Relaxed structures: P-31m BaSb2O6(10-12) on Fm-3m KF(100)

1 cell of BaSb2O6(10-12) on 4 of KF(100), with [1-210] along [001]; the film is strained by −0.7% and −2.8% in the plane and +2.2% along its normal. The learned potential PET-MAD placed the film on the substrate, for up to three pairs of terminations. DFT then relaxed up to 6 Å on each side of the interface, with the rest of the substrate held and the rest of the film rigid, and the same atoms of each slab alone.

The interface (8 Ba, 28 F, 28 K, 48 O and 16 Sb atoms), relaxed in r2SCAN+rVV10:
128
Lattice="3.7311 3.7311 0 -7.4622 7.4622 0 0 0 51.2" pbc="T T F"
K 0 0 6.804
F 1.865 1.864 6.827
K -3.731 3.731 6.804
K 0 3.731 6.804
F -1.866 5.595 6.827
F 1.865 5.595 6.827
K -3.731 7.462 6.804
F -1.866 9.326 6.827
F 0.004 0.005 9.438
F -3.728 3.736 9.438
F 0.004 3.736 9.438
F -3.728 7.468 9.438
K -1.857 1.873 9.451
K -5.588 5.604 9.451
K -1.857 5.604 9.451
K -5.588 9.335 9.451
K 0 0 12.094
F -1.866 1.866 12.094
F 1.866 1.866 12.094
K -3.731 3.731 12.094
K 0 3.731 12.094
F -5.597 5.597 12.094
F -1.866 5.597 12.094
K -3.731 7.462 12.094
F 0 0 14.732
K -1.866 1.866 14.732
K 1.866 1.866 14.732
F -3.731 3.731 14.732
F 0 3.731 14.732
K -5.597 5.597 14.732
K -1.866 5.597 14.732
F -3.731 7.462 14.732
K 0 0 17.371
F -1.866 1.866 17.371
F 1.866 1.866 17.371
K -3.731 3.731 17.371
K 0 3.731 17.371
F -5.597 5.597 17.371
F -1.866 5.597 17.371
K -3.731 7.462 17.371
F 3.673 3.711 19.935
K -1.865 1.929 20.041
F -3.735 3.768 20.02
K -5.599 5.613 20.038
K -1.837 5.599 19.975
K -5.605 9.253 19.989
F 0.071 3.73 20.108
F -3.701 7.45 20.067
F -1.794 5.624 22.441
K 3.569 3.596 22.455
F -5.62 9.019 22.514
K -3.898 3.919 22.687
K 0.129 3.76 22.879
F -1.722 1.992 22.976
K -3.611 7.326 23.159
F -2.082 9.511 23.335
O -2.548 3.585 24.821
O 2.183 3.775 24.794
Sb -1.649 1.868 25.139
O -1.587 6.939 25.601
O 0.064 2.23 25.745
Ba -6.58 6.819 25.76
O -4.107 5.709 26.141
Sb -3.643 3.784 26.476
O 0.955 5.716 26.769
O -3.627 8.338 27.118
Sb -2.677 6.577 27.22
O -2.221 4.671 27.533
Ba 0.111 3.586 28.073
O -1.016 7.223 28.105
O -6.205 7.773 28.151
O 2.534 2.792 28.702
Sb -4.477 8.338 28.943
O -3.602 6.581 29
O -0.665 1.663 29.692
Sb -7.235 7.365 29.802
O -3.038 9.182 30.014
Ba -4.409 4.53 30.616
O 0.442 4.842 30.619
O -5.526 7.952 30.61
O -2.043 3.608 31.216
Sb -1.575 1.691 31.448
O 3.053 3.653 31.556
O -1.487 6.225 32.17
Sb -0.592 4.454 32.277
O -0.125 2.538 32.511
O 1.12 5.037 33.105
O -4.105 5.658 33.114
Ba -5.224 9.077 33.11
O -2.858 8.155 33.71
Sb -2.391 6.238 33.942
O -1.494 4.469 34.051
O -6.034 7.04 34.665
Sb -5.139 5.27 34.771
O -0.94 7.084 35.005
Ba -2.309 2.431 35.605
O 2.542 2.743 35.608
O -3.427 5.853 35.599
O 0.057 1.508 36.205
Sb -6.938 7.054 36.437
O -2.31 9.016 36.545
O 0.613 4.125 37.159
Sb 1.507 2.354 37.266
O -5.487 7.9 37.5
O -2.005 3.559 38.103
Ba -3.125 6.978 38.099
O -4.242 10.4 38.093
O -0.759 6.056 38.699
Sb -0.291 4.147 38.921
O 0.604 2.381 39.034
O -3.956 4.936 39.746
Sb -3.059 3.182 39.78
O 1.15 4.992 40.011
Ba -0.147 0.315 40.528
O -1.342 3.8 40.568
O -2.807 8.047 40.695
O -5.303 6.845 41.312
Sb -4.846 4.921 41.565
O -0.164 6.877 41.61
O -4.749 9.526 42.025
Sb -3.869 7.714 42.381
O -3.37 5.779 42.612
O -0.216 1.885 42.674
Ba -0.912 4.64 42.939
O -2.178 8.276 43.195
Sb 1.443 2.081 43.512
O -5.058 7.935 44.025
O 1.238 3.708 44.368

The strained slab of P-31m BaSb2O6(10-12) alone (8 Ba, 48 O and 16 Sb atoms), relaxed in r2SCAN+rVV10:
72
Lattice="3.7311 3.7311 0 -7.4622 7.4622 0 0 0 33.6" pbc="T T F"
O 2.41 4.091 6.803
O -2.495 3.572 7.147
Sb -1.514 1.98 7.661
O -1.618 6.96 7.982
Ba -6.62 6.863 8.215
O 0.143 2.175 8.498
O -4.154 5.725 8.558
Sb -3.665 3.794 8.799
O 0.954 5.719 9.152
Sb -2.684 6.583 9.605
O -3.636 8.355 9.552
O -2.229 4.666 9.861
O -0.997 7.197 10.476
Ba 0.082 3.731 10.644
O -6.188 7.711 10.597
O 2.523 2.784 11.144
O -3.576 6.577 11.418
Sb -4.472 8.327 11.379
O -0.677 1.661 12.126
Sb -7.239 7.36 12.241
O -3.047 9.176 12.471
Ba -4.411 4.54 13.058
O 0.44 4.852 13.062
O -5.529 7.962 13.052
O -2.045 3.617 13.658
Sb -1.577 1.701 13.89
O 3.05 3.662 13.998
O -1.489 6.234 14.613
Sb -0.595 4.463 14.719
O -0.127 2.547 14.953
O 1.118 5.047 15.547
O -4.107 5.668 15.556
Ba -5.227 9.087 15.553
O -2.861 8.164 16.152
Sb -2.393 6.248 16.384
O -1.497 4.478 16.493
O -6.036 7.05 17.107
Sb -5.141 5.279 17.214
O -0.943 7.094 17.448
Ba -2.312 2.44 18.047
O -3.429 5.862 18.041
O 2.539 2.752 18.051
O 0.054 1.518 18.647
Sb -6.94 7.064 18.879
O -2.313 9.025 18.987
O 0.61 4.135 19.602
Sb 1.505 2.364 19.708
O -5.49 7.91 19.942
O -2.008 3.568 20.545
Ba -3.127 6.987 20.542
O -4.245 10.409 20.536
O -0.761 6.065 21.141
Sb -0.293 4.156 21.364
O 0.601 2.39 21.476
Sb -3.061 3.192 22.223
O -3.958 4.946 22.189
O 1.148 5.001 22.453
Ba -0.149 0.325 22.97
O -1.345 3.81 23.01
O -2.81 8.057 23.137
O -5.306 6.854 23.754
Sb -4.849 4.931 24.008
O -0.167 6.887 24.053
O -4.751 9.536 24.468
Sb -3.871 7.724 24.823
O -0.218 1.895 25.116
O -3.372 5.788 25.054
Ba -0.914 4.649 25.381
O -2.18 8.285 25.637
Sb 1.44 2.09 25.954
O -5.06 7.944 26.468
O 1.235 3.717 26.81
